Relaxed structures from a DFT study of interstitial H in amorphous InGaZnO4

They can include metastable forms and reference structures, such as a clean host or a free molecule. Learned potentials proposed many of the starting structures, and made any amorphous part.

A periodic cell (24 Ga, 1 H, 24 In, 96 O and 24 Zn atoms, charge -1), relaxed in r2SCAN:
169
Lattice="12.9318 0 0 0 12.9318 0 0 0 12.9318" pbc="T T T"
O 11.244 1.626 0.115
O 10.517 7.933 0.085
O 4.491 8.758 0.239
Zn 10.966 6.105 0.318
O 12.925 6.253 0.425
In 6.333 7.25 0.362
Zn 2.756 9.826 0.442
O 5.484 1.5 0.479
O 7.834 5.71 0.539
O 1.697 11.782 0.536
O 2.772 1.375 0.742
Ga 3.247 5.485 0.811
H 4.713 1.075 0.901
Ga 1.697 2.87 0.9
O 1.047 9.16 1.06
Ga 0.186 10.834 1.107
In 5.555 10.277 1.173
O 4.927 5.891 1.342
In 11.121 3.325 1.397
Ga 0.534 7.525 1.644
O 8.966 3.245 1.672
Ga 8.597 11.556 1.682
Zn 10.398 8.632 1.845
O 6.739 8.678 1.919
O 0.14 2.759 1.957
O 2.437 4.196 1.98
O 6.788 11.786 1.993
Zn 2.756 12.711 2.031
O 10.817 5.308 2.17
O 3.693 10.853 2.173
In 8.702 5.356 2.381
O 1.911 6.575 2.443
O 9.726 12.86 2.356
O 9.464 10.165 2.522
O 12.58 11.038 2.84
O 12.14 8.063 2.864
Zn 5.349 5.237 3.029
In 5.4 0.216 3.072
In 8.954 1.65 3.096
O 9.313 7.361 3.079
O 6.905 1.652 3.27
O 1.942 0.878 3.392
Ga 1.389 4.835 3.391
Zn 10.862 11.631 3.476
In 7.925 8.862 3.578
Ga 0.119 2.053 3.696
O 11.031 2.588 3.652
O 7.167 4.947 3.712
Ga 2.849 7.242 3.908
Zn 0.291 9.531 3.885
Ga 3.485 10.313 3.944
Zn 3.133 2.396 3.955
In 11.09 6.517 3.97
O 2.231 8.918 3.993
O 4.577 3.68 4.112
O 4.616 6.787 4.163
O 1.39 3.257 4.387
O 12.766 5.359 4.369
O 5.079 9.581 4.465
In 6.532 3.034 4.739
O 9.537 5.109 4.92
O 2.326 5.728 4.905
O 12.817 0.77 4.976
O 2.494 11.425 5.016
O 5.437 12.39 5.043
Ga 10.25 3.352 5.147
Ga 1.652 0.148 5.17
O 8.733 2.262 5.194
O 7.142 7.489 5.235
O 8.113 10.084 5.197
O 10.525 11.936 5.308
Zn 4.256 5.253 5.509
Ga 7.721 5.708 5.49
Ga 5.321 8.048 5.489
Zn 6.38 10.865 5.637
O 0.09 9.586 5.785
O 2.98 1.375 5.862
Ga 0.812 5.354 5.981
O 11.229 7.132 5.992
O 6.281 4.697 6.119
Ga 9.391 10.999 6.412
Zn 11.908 12.704 6.467
In 4.768 0.532 6.628
O 6.348 1.996 6.639
Zn 1.569 10.583 6.566
Zn 8.168 1.116 6.667
O 10.806 3.602 6.838
O 4.284 7.253 6.836
Ga 12.578 8.141 6.753
O 7.84 12.106 6.843
O 0.711 3.893 7.047
O 5.962 9.387 6.963
O 0.976 12.451 6.98
O 3.631 4.466 7.149
In 10.411 5.646 7.181
O 8.45 6.228 7.233
O 0.783 6.694 7.222
In 7.874 8.398 7.152
In 2.409 2.764 7.324
O 9.65 9.351 7.277
In 5.519 3.664 7.839
O 10.527 11.626 7.962
O 2.508 10.002 8.082
O 11.863 0.99 8.206
In 4.257 8.927 8.162
O 4.213 1.99 8.278
Zn 3.301 6.036 8.337
In 12.231 3.108 8.373
O 5.049 12.338 8.351
O 12.386 8.533 8.532
O 8.666 0.996 8.676
Zn 10.856 9.801 8.782
In 7.089 12.274 8.794
O 11.427 5.186 8.939
In 0.884 0.035 9.01
Ga 10.354 0.21 8.969
O 1.349 2.243 9.09
O 6.461 4.886 9.149
Zn 12.881 6.559 9.133
O 7.37 7.952 9.118
Zn 7.955 6.076 9.29
O 2.946 7.603 9.391
Ga 4.425 0.756 9.676
In 1.272 9.338 9.664
O 0.118 11.11 9.681
O 3.829 4.675 9.782
O 5.057 9.452 10.069
Zn 7.944 2.048 10.19
O 7.609 10.869 10.154
O 2.97 12.492 10.16
O 6.274 0.783 10.287
O 11.394 2.922 10.281
O 0.933 5.315 10.357
O 9.495 6.284 10.432
Ga 6.863 9.163 10.377
O 8.659 3.767 10.471
Ga 10.351 4.577 10.536
In 2.222 3.633 10.627
O 10.271 9.448 10.622
Ga 5.416 5.042 10.658
O 10.362 12.64 10.753
Zn 4.061 10.956 10.876
O 3.659 1.876 11.047
O 0.207 7.941 10.965
O 0.288 0.522 11.113
Zn 9.254 10.938 11.212
Zn 12.115 11.783 11.221
In 3.825 7.948 11.295
O 5.491 6.682 11.405
O 2.583 9.738 11.351
Zn 9.215 7.856 11.458
Ga 12.293 2.084 11.623
O 6.081 3.748 11.808
Ga 0.932 6.455 11.783
Zn 11.757 8.966 11.849
In 2.207 0.323 11.982
O 7.506 8.621 12.009
O 8.125 1.628 12.176
O 0.862 3.009 12.172
In 6.692 0.046 12.31
Ga 4.645 2.762 12.355
O 5.168 11.586 12.388
Zn 9.76 0.623 12.478
O 10.5 4.437 12.452
O 2.583 6.706 12.53
In 8.164 3.802 12.558
O 3.3 3.991 12.573
O 11.825 10.721 12.768
O 8.579 11.903 12.788

A periodic cell (24 Ga, 1 H, 24 In, 96 O and 24 Zn atoms, charge -1), relaxed in HSE06:
169
Lattice="12.9318 0 0 0 12.9318 0 0 0 12.9318" pbc="T T T"
O 11.23 1.644 0.088
O 10.519 7.926 0.081
O 4.526 8.755 0.222
Zn 10.99 6.099 0.327
O 0.005 6.294 0.42
In 6.33 7.247 0.351
O 5.494 1.503 0.466
O 7.812 5.688 0.546
Zn 2.773 9.81 0.457
O 1.714 11.81 0.545
O 2.765 1.41 0.717
Ga 3.259 5.479 0.781
Ga 1.66 2.87 0.899
H 4.766 1.086 0.958
O 1.061 9.175 1.089
Ga 0.214 10.852 1.112
In 5.562 10.263 1.195
O 4.918 5.904 1.346
In 11.102 3.316 1.392
O 8.961 3.24 1.669
Ga 0.537 7.542 1.658
Ga 8.59 11.555 1.688
Zn 10.397 8.623 1.844
O 0.107 2.716 1.939
O 2.375 4.235 1.931
O 6.744 8.661 1.924
O 6.794 11.747 2.035
Zn 2.802 12.748 2.028
O 10.806 5.297 2.173
O 3.697 10.809 2.171
In 8.701 5.354 2.368
O 9.7 12.865 2.37
O 1.887 6.596 2.485
O 9.46 10.16 2.506
O 12.572 11.037 2.834
O 12.129 8.059 2.868
Zn 5.358 5.267 3.031
In 5.41 0.195 3.087
In 8.947 1.657 3.098
O 9.309 7.351 3.081
O 6.908 1.645 3.284
O 1.939 0.889 3.396
Ga 1.379 4.865 3.383
Zn 10.852 11.633 3.468
O 11.015 2.585 3.648
In 7.934 8.859 3.57
Ga 0.123 2.046 3.685
O 7.176 4.951 3.701
Ga 2.834 7.246 3.94
Zn 0.279 9.536 3.891
Ga 3.471 10.309 3.946
Zn 3.12 2.407 3.969
In 11.083 6.515 3.97
O 2.224 8.919 4.021
O 4.579 3.686 4.098
O 4.6 6.786 4.186
O 1.376 3.276 4.349
O 12.757 5.367 4.373
O 5.053 9.577 4.493
In 6.528 3.042 4.721
O 9.534 5.109 4.917
O 2.315 5.723 4.918
O 12.824 0.778 4.976
O 2.491 11.435 5.015
Ga 10.244 3.355 5.139
O 5.452 12.401 5.062
Ga 1.656 0.158 5.17
O 8.735 2.262 5.191
O 7.14 7.488 5.242
O 8.107 10.088 5.172
O 10.529 11.917 5.309
Zn 4.243 5.232 5.497
Ga 7.728 5.71 5.482
Ga 5.319 8.045 5.503
Zn 6.372 10.85 5.635
O 0.093 9.574 5.792
O 2.977 1.387 5.878
Ga 0.801 5.331 5.979
O 11.214 7.136 5.988
O 6.297 4.688 6.102
Ga 9.381 10.993 6.403
Zn 11.91 12.7 6.459
In 4.769 0.545 6.623
O 6.34 2.006 6.615
Zn 1.565 10.593 6.568
Zn 8.149 1.11 6.657
O 10.824 3.62 6.817
Ga 12.571 8.133 6.754
O 4.288 7.261 6.856
O 7.845 12.1 6.851
O 0.725 3.866 7.041
O 5.962 9.375 6.973
O 0.977 12.463 6.988
O 3.652 4.453 7.149
In 10.413 5.65 7.173
O 8.457 6.22 7.226
O 0.747 6.672 7.212
In 7.861 8.383 7.155
O 9.614 9.354 7.275
In 2.429 2.766 7.353
In 5.534 3.661 7.814
O 10.532 11.616 7.957
O 2.504 9.982 8.078
O 11.848 0.997 8.21
In 4.253 8.931 8.168
O 4.235 1.996 8.28
Zn 3.337 6.043 8.341
O 5.061 12.361 8.334
In 12.225 3.113 8.357
O 12.39 8.539 8.528
O 8.658 0.98 8.677
Zn 10.835 9.777 8.774
In 7.084 12.263 8.791
O 11.416 5.191 8.926
In 0.861 0.058 9.006
Ga 10.345 0.193 8.959
O 1.354 2.243 9.091
Zn 12.879 6.558 9.132
O 7.36 7.938 9.109
O 6.458 4.844 9.156
Zn 7.94 6.064 9.279
O 2.963 7.611 9.4
Ga 4.431 0.759 9.679
In 1.286 9.357 9.675
O 0.161 11.135 9.697
O 3.814 4.682 9.781
O 5.064 9.448 10.062
O 7.615 10.85 10.123
Zn 7.944 2.032 10.196
O 3.011 12.489 10.197
O 6.273 0.756 10.294
O 11.416 2.946 10.268
O 0.938 5.335 10.371
O 9.479 6.265 10.427
Ga 6.865 9.151 10.367
O 8.667 3.745 10.493
Ga 10.345 4.574 10.539
In 2.217 3.65 10.635
O 10.269 9.451 10.627
Ga 5.403 5.018 10.658
O 10.362 12.633 10.744
Zn 4.087 10.944 10.912
O 3.652 1.889 11.033
O 0.221 7.969 10.962
O 0.299 0.545 11.114
Zn 9.24 10.941 11.205
Zn 12.126 11.803 11.22
In 3.838 7.946 11.293
O 5.479 6.658 11.407
O 2.602 9.729 11.363
Zn 9.226 7.845 11.451
Ga 12.296 2.105 11.614
O 6.072 3.732 11.807
Ga 0.944 6.488 11.781
Zn 11.754 8.976 11.855
In 2.209 0.331 11.98
O 7.505 8.593 11.99
O 8.116 1.622 12.179
O 0.855 3.035 12.167
In 6.691 0.05 12.313
Ga 4.63 2.747 12.354
O 5.218 11.561 12.412
Zn 9.753 0.622 12.462
O 3.321 4.008 12.547
O 10.505 4.44 12.454
O 2.588 6.724 12.538
In 8.148 3.795 12.556
O 11.868 10.73 12.763
O 8.568 11.905 12.795

A periodic cell (24 Ga, 1 H, 24 In, 96 O and 24 Zn atoms, charge -1), relaxed in r2SCAN:
169
Lattice="12.9318 0 0 0 12.9318 0 0 0 12.9318" pbc="T T T"
O 11.139 1.735 0.036
In 7.822 3.527 0.141
O 7.9 1.429 0.172
O 0.048 6.337 0.187
O 4.419 8.707 0.249
Zn 2.727 9.737 0.196
In 6.387 7.167 0.385
O 1.839 11.64 0.426
Zn 11.063 6.147 0.451
O 2.116 1.395 0.695
O 7.766 5.596 0.706
Ga 1.585 3.143 0.803
O 4.926 1.047 0.885
Ga 3.228 5.516 0.903
O 1.077 9.127 0.938
Ga 0.228 10.795 1
In 5.563 10.215 1.131
O 4.943 5.864 1.348
In 11.078 3.359 1.463
Ga 0.568 7.49 1.515
Ga 8.585 11.561 1.59
Zn 2.952 12.845 1.644
Zn 10.426 8.599 1.79
O 0.183 3.69 1.881
O 6.786 8.676 1.868
O 6.761 11.838 1.872
O 8.919 3.338 1.968
O 2.684 4.081 2.191
O 1.959 6.494 2.242
O 10.834 5.399 2.275
O 4.057 11.27 2.3
O 9.472 10.152 2.4
O 9.595 12.815 2.437
In 8.74 5.416 2.549
O 12.554 10.979 2.695
O 12.224 8.028 2.781
In 5.475 0.217 3.009
Zn 5.375 5.329 3.094
O 9.353 7.443 3.112
In 8.979 1.653 3.231
O 11.084 2.155 3.185
O 3.338 0.858 3.327
Ga 1.152 4.625 3.263
Zn 10.817 11.557 3.336
O 6.869 1.704 3.436
In 7.967 8.944 3.559
Zn 3.229 2.784 3.671
Ga 2.853 7.198 3.741
O 2.357 8.953 3.726
Zn 0.392 9.537 3.741
O 7.159 5.037 3.864
Ga 3.614 10.356 3.866
O 4.638 6.915 4.027
Ga 12.661 2.054 4.072
In 11.12 6.571 4.054
O 1.323 3.003 4.274
O 4.641 3.889 4.319
O 5.239 9.673 4.34
O 0.366 0.369 4.414
O 12.79 5.369 4.421
Ga 2.168 0.265 4.728
O 2.345 5.736 4.808
In 6.546 3.17 4.877
O 9.543 5.146 4.95
O 2.657 11.447 4.978
O 5.426 12.502 5.005
O 8.145 10.309 5.06
O 7.223 7.578 5.233
O 10.634 11.858 5.228
O 8.808 2.362 5.348
Ga 5.394 8.129 5.338
Ga 7.79 5.792 5.613
O 0.225 9.794 5.632
Zn 6.409 10.98 5.618
O 11.803 2.727 5.651
Zn 4.221 5.49 5.678
Ga 10.133 3.594 5.784
O 3.006 1.395 5.935
Zn 12.289 12.29 5.945
H 12.519 3.325 6.017
Ga 0.881 5.603 5.963
O 11.312 7.297 5.986
O 6.33 4.819 6.358
Ga 9.373 11.098 6.384
Zn 1.727 10.738 6.549
O 4.398 7.289 6.633
Ga 12.656 8.366 6.635
In 4.792 0.59 6.671
Zn 8.086 1.193 6.734
O 6.289 2.098 6.722
O 5.974 9.487 6.925
O 7.806 12.189 6.853
O 0.613 4.046 6.969
O 0.903 12.486 6.999
O 0.925 6.96 7.167
In 7.819 8.459 7.198
O 9.588 9.415 7.221
In 2.314 2.795 7.254
O 3.46 4.562 7.264
O 8.525 6.346 7.303
O 10.429 4.074 7.537
In 10.564 6.221 7.816
In 5.345 3.744 7.95
O 2.615 9.988 8.014
O 10.367 11.705 8.004
In 4.304 8.79 8.097
O 11.704 1.186 8.417
O 4.113 2.015 8.361
In 12.163 3.218 8.4
O 12.476 8.937 8.366
O 5.101 12.421 8.397
O 8.501 1.12 8.731
Zn 2.842 5.819 8.692
Zn 10.784 9.897 8.726
In 0.599 0.165 8.932
In 7.109 12.294 8.875
Ga 10.199 0.305 8.968
O 1.258 2.329 9.023
Zn 12.75 6.825 9.01
O 7.189 7.801 9.081
Zn 7.743 5.946 9.161
O 3.079 7.55 9.347
O 6.665 4.292 9.487
In 1.291 9.506 9.568
Ga 4.398 0.77 9.748
O 0.167 11.264 9.827
O 3.965 4.497 9.863
Zn 7.488 2.311 10.037
O 1.182 5.386 9.998
O 5.089 9.376 10.036
O 7.712 10.702 9.959
O 3.018 12.451 10.181
O 11.418 3.384 10.309
O 9.386 6.038 10.287
Ga 6.88 9.089 10.349
O 6.229 0.813 10.455
O 10.244 9.354 10.542
In 2.25 3.535 10.627
O 0.228 7.912 10.733
Zn 4.098 10.914 10.765
O 10.209 12.714 10.763
Ga 10.006 4.424 10.937
Ga 5.44 4.754 10.929
O 0.145 0.71 11.072
O 3.556 1.809 11.195
O 8.635 3.249 11.156
In 3.942 7.855 11.232
O 2.632 9.643 11.193
Zn 9.239 10.867 11.189
Zn 11.971 11.952 11.232
O 5.57 6.485 11.434
Zn 9.261 7.717 11.368
Ga 12.194 2.294 11.603
Ga 1.022 6.434 11.556
Zn 11.786 8.937 11.729
In 2.035 0.268 11.871
O 7.543 8.462 11.939
O 0.723 3.301 12.056
O 5.846 3.465 12.196
O 5.26 11.375 12.285
O 2.659 6.573 12.375
Zn 9.575 0.722 12.465
In 6.498 0.043 12.596
O 11.888 10.691 12.644
O 3.162 3.91 12.715
O 10.493 4.51 12.68
O 8.546 11.796 12.708
Ga 4.376 2.462 12.773
O 10.537 7.924 12.928

A periodic cell (24 Ga, 1 H, 24 In, 96 O and 24 Zn atoms, charge -1), relaxed in HSE06:
169
Lattice="12.9318 0 0 0 12.9318 0 0 0 12.9318" pbc="T T T"
O 11.136 1.739 0.024
O 10.537 7.913 -0.001
O 7.886 1.433 0.136
In 7.792 3.52 0.143
O 0.065 6.385 0.177
O 4.43 8.72 0.239
Zn 2.727 9.738 0.187
In 6.384 7.164 0.386
O 1.842 11.667 0.42
Zn 11.096 6.142 0.46
O 2.157 1.418 0.669
O 7.746 5.58 0.718
Ga 1.582 3.152 0.791
O 4.925 1.045 0.879
Ga 3.229 5.525 0.901
O 1.101 9.152 0.982
Ga 0.245 10.812 1.005
In 5.564 10.209 1.15
O 4.936 5.883 1.358
In 11.073 3.354 1.454
Ga 0.584 7.509 1.523
Ga 8.571 11.566 1.605
Zn 2.991 12.86 1.626
O 0.174 3.71 1.848
Zn 10.42 8.594 1.79
O 6.779 8.672 1.879
O 6.752 11.837 1.888
O 8.916 3.33 1.952
O 2.668 4.095 2.183
O 1.961 6.503 2.248
O 10.819 5.39 2.28
O 4.057 11.257 2.308
O 9.458 10.149 2.393
In 8.738 5.408 2.538
O 9.568 12.819 2.459
O 12.545 10.985 2.689
O 12.221 8.022 2.776
In 5.488 0.214 3.027
Zn 5.38 5.347 3.102
O 9.348 7.433 3.111
In 8.981 1.665 3.231
O 11.089 2.148 3.166
Ga 1.132 4.619 3.245
O 3.356 0.864 3.33
Zn 10.798 11.547 3.332
O 6.873 1.705 3.442
In 7.973 8.932 3.559
Zn 3.223 2.8 3.651
O 2.354 8.947 3.744
Zn 0.386 9.541 3.738
Ga 2.845 7.194 3.752
O 7.172 5.034 3.857
Ga 3.603 10.352 3.871
In 11.117 6.567 4.045
O 4.627 6.914 4.045
Ga 12.656 2.04 4.066
O 1.308 2.996 4.235
O 4.645 3.891 4.311
O 0.38 0.369 4.416
O 12.794 5.381 4.41
O 5.215 9.668 4.367
Ga 2.181 0.272 4.723
O 2.34 5.736 4.818
In 6.539 3.176 4.863
O 9.546 5.142 4.957
O 8.135 10.305 5.041
O 2.661 11.456 4.98
O 5.433 12.509 5.014
O 7.222 7.573 5.238
O 10.635 11.822 5.228
O 8.821 2.351 5.341
Ga 5.394 8.124 5.349
O 11.804 2.731 5.632
Ga 7.796 5.788 5.609
O 0.226 9.795 5.633
Zn 6.401 10.965 5.618
Zn 4.207 5.492 5.683
Ga 10.133 3.587 5.778
Zn 12.303 12.251 5.916
O 2.994 1.39 5.956
H 12.519 3.316 6.005
Ga 0.874 5.592 5.959
O 11.305 7.312 5.961
O 6.351 4.8 6.348
Ga 9.361 11.088 6.378
O 4.413 7.283 6.647
Ga 12.649 8.369 6.631
Zn 1.734 10.743 6.555
In 4.791 0.601 6.664
Zn 8.074 1.187 6.726
O 6.283 2.099 6.697
O 5.974 9.47 6.938
O 7.809 12.182 6.855
O 0.621 4.029 6.961
O 0.887 12.473 7.014
O 0.902 6.957 7.147
In 7.806 8.44 7.205
O 9.553 9.416 7.224
In 2.329 2.795 7.276
O 3.482 4.546 7.274
O 8.527 6.342 7.301
O 10.446 4.074 7.52
In 10.568 6.221 7.779
In 5.363 3.735 7.933
O 2.609 9.954 8.011
O 10.356 11.7 8.007
In 4.303 8.778 8.103
O 11.676 1.202 8.426
O 4.13 2.022 8.36
In 12.16 3.226 8.398
O 12.477 8.953 8.358
O 5.114 12.446 8.379
O 8.488 1.105 8.735
Zn 2.865 5.802 8.721
Zn 10.762 9.881 8.72
In 0.549 0.182 8.915
In 7.103 12.287 8.865
Ga 10.185 0.294 8.968
O 1.25 2.328 9.015
Zn 12.746 6.842 9.004
O 7.214 7.802 9.091
Zn 7.759 5.941 9.172
O 3.119 7.533 9.356
O 6.643 4.294 9.48
In 1.29 9.53 9.57
Ga 4.409 0.777 9.749
O 0.202 11.291 9.833
O 3.948 4.487 9.882
O 1.187 5.393 10.011
O 5.096 9.364 10.033
O 7.689 10.715 9.971
Zn 7.496 2.296 10.059
O 3.079 12.446 10.23
O 11.411 3.384 10.3
O 9.388 6.033 10.306
Ga 6.883 9.087 10.351
O 6.224 0.805 10.462
In 2.239 3.538 10.633
O 10.236 9.364 10.55
O 0.237 7.932 10.721
Zn 4.125 10.896 10.8
O 10.213 12.707 10.761
Ga 10.009 4.426 10.95
Ga 5.428 4.746 10.929
O 0.151 0.72 11.067
O 3.541 1.827 11.181
O 8.613 3.285 11.166
In 3.956 7.853 11.236
O 2.639 9.631 11.187
Zn 9.223 10.882 11.188
Zn 11.981 11.956 11.23
O 5.562 6.472 11.448
Zn 9.26 7.717 11.375
Ga 1.038 6.464 11.548
Ga 12.189 2.299 11.594
Zn 11.775 8.939 11.732
In 2.033 0.278 11.857
O 7.533 8.449 11.939
O 0.723 3.29 12.046
O 5.824 3.465 12.206
O 5.293 11.36 12.312
O 2.665 6.59 12.379
Zn 9.574 0.711 12.476
In 6.491 0.043 12.603
O 11.924 10.692 12.64
O 3.152 3.921 12.719
O 10.535 4.509 12.676
O 8.552 11.804 12.728
Ga 4.349 2.455 12.768

A periodic cell (24 Ga, 24 In, 96 O and 24 Zn atoms), relaxed in r2SCAN:
168
Lattice="12.9318 0 0 0 12.9318 0 0 0 12.9318" pbc="T T T"
O 4.551 8.657 0.241
Zn 10.956 6.127 0.342
O 12.852 6.527 0.269
In 6.345 7.193 0.357
Zn 2.855 9.678 0.517
O 1.549 11.949 0.469
O 7.783 5.63 0.566
O 2.642 1.535 0.712
Ga 1.681 3.142 0.754
O 5.324 1.233 0.901
Ga 3.207 5.538 0.903
O 1.123 9.216 1.118
Ga 0.171 10.831 1.058
In 5.601 10.203 1.195
In 11.132 3.346 1.34
O 4.91 5.92 1.367
Ga 0.538 7.569 1.627
O 8.922 3.244 1.725
O 0.238 3.794 1.666
Ga 8.569 11.561 1.744
Zn 10.351 8.588 1.786
Zn 2.705 12.723 1.782
O 6.8 8.654 1.905
O 6.731 11.811 2.01
O 10.777 5.341 2.15
O 3.714 10.883 2.106
O 2.734 4.073 2.187
O 1.894 6.468 2.29
In 8.699 5.342 2.414
O 9.65 12.872 2.431
O 9.464 10.149 2.508
O 12.135 8.034 2.845
O 12.527 10.983 2.781
In 5.497 0.38 2.949
Zn 5.377 5.249 3.031
O 9.31 7.363 3.084
O 11.128 2.386 3.241
Ga 1.138 4.601 3.172
O 3.266 0.711 3.348
In 9.121 1.742 3.279
O 7.037 1.663 3.437
Zn 10.874 11.673 3.463
Zn 3.163 2.67 3.644
In 7.962 8.87 3.592
O 7.163 5.022 3.756
Ga 2.767 7.096 3.84
O 2.2 8.817 3.91
Zn 0.252 9.519 3.869
Ga 3.445 10.236 3.853
In 11.065 6.453 3.976
O 1.286 3.012 4.212
O 4.717 3.691 4.165
O 4.559 6.768 4.192
Ga 12.578 2.182 4.352
O 12.746 5.277 4.357
O 5.055 9.578 4.409
O 0.235 0.445 4.533
In 6.661 3.121 4.832
O 2.311 5.576 4.807
Ga 2.023 0.207 4.878
O 9.513 5.088 4.904
O 5.382 12.489 4.894
O 2.51 11.363 4.957
O 8.077 10.225 5.114
O 7.116 7.547 5.225
O 10.556 12.01 5.331
O 8.828 2.418 5.425
Ga 5.284 8.045 5.435
Zn 4.226 5.183 5.457
Ga 7.803 5.784 5.532
Zn 6.329 10.955 5.516
O 0.035 9.681 5.791
O 3.006 1.419 5.899
O 11.676 2.559 5.94
Ga 10.189 3.657 5.875
Ga 0.819 5.448 5.919
O 11.272 7.061 5.943
O 6.421 4.728 6.238
Zn 12.071 12.765 6.242
Ga 9.351 11.044 6.386
Zn 1.521 10.698 6.543
In 4.782 0.545 6.607
Zn 8.161 1.128 6.724
O 6.34 1.986 6.663
Ga 12.522 8.181 6.654
O 7.77 12.149 6.84
O 4.382 7.289 6.914
O 5.906 9.523 6.927
O 0.969 12.536 6.95
O 0.973 6.936 7.017
In 7.749 8.49 7.143
O 9.609 9.282 7.113
O 0.807 4.134 7.18
O 3.727 4.462 7.15
O 8.448 6.389 7.248
In 2.424 2.807 7.324
O 10.594 4.35 7.587
In 10.45 6.447 7.825
In 5.56 3.61 7.858
In 12.184 2.981 8.077
In 4.22 9.016 8.116
O 2.44 10.03 8.072
O 10.267 11.51 8.056
O 11.752 0.886 8.209
O 4.192 2.004 8.341
Zn 3.53 6.047 8.321
O 5.002 12.351 8.34
O 11.867 7.999 8.407
Zn 10.678 9.706 8.735
O 8.58 1.006 8.76
In 7.035 12.254 8.825
In 0.765 0.027 8.942
Ga 10.243 0.132 8.976
O 1.275 2.226 9.005
Zn 0.738 6.8 8.958
Zn 7.751 5.999 9.131
O 7.371 7.91 9.124
O 6.445 4.649 9.357
O 2.83 7.565 9.368
O 12.914 11.04 9.583
Ga 4.371 0.755 9.728
O 3.782 4.7 9.823
In 1.418 9.593 9.837
O 9.706 6.117 9.956
O 11.381 3.108 10.079
O 5.007 9.388 10.055
O 7.598 10.77 10.083
O 2.922 12.462 10.222
Zn 7.826 1.965 10.328
O 0.839 5.368 10.278
O 6.196 0.697 10.39
Ga 6.821 9.116 10.378
In 2.164 3.649 10.551
O 10.192 9.367 10.577
Ga 10.143 4.399 10.68
O 8.468 3.692 10.805
O 0.299 8.076 10.808
O 10.25 12.597 10.778
Ga 5.321 4.808 10.852
Zn 4.105 10.988 10.942
O 0.096 0.49 10.957
O 3.597 1.863 11.131
Zn 9.169 10.871 11.245
Zn 11.995 11.739 11.162
Zn 9.222 7.726 11.262
In 3.865 7.862 11.269
Ga 12.165 2.126 11.437
O 5.476 6.531 11.415
O 2.689 9.734 11.462
Ga 0.923 6.546 11.692
Zn 11.717 8.881 11.769
In 1.985 0.516 11.897
O 7.53 8.447 11.927
O 0.861 2.795 11.978
O 5.776 3.533 12.127
O 8.044 1.523 12.319
O 10.653 4.468 12.434
O 5.286 11.411 12.393
In 6.572 0.061 12.528
O 2.571 6.694 12.484
Zn 9.722 0.555 12.563
O 3.1 4.011 12.64
O 11.857 10.623 12.684
Ga 4.344 2.458 12.783
In 7.82 3.608 12.831
O 8.551 11.829 12.842
O 11.217 1.671 12.929
O 10.402 7.91 12.915
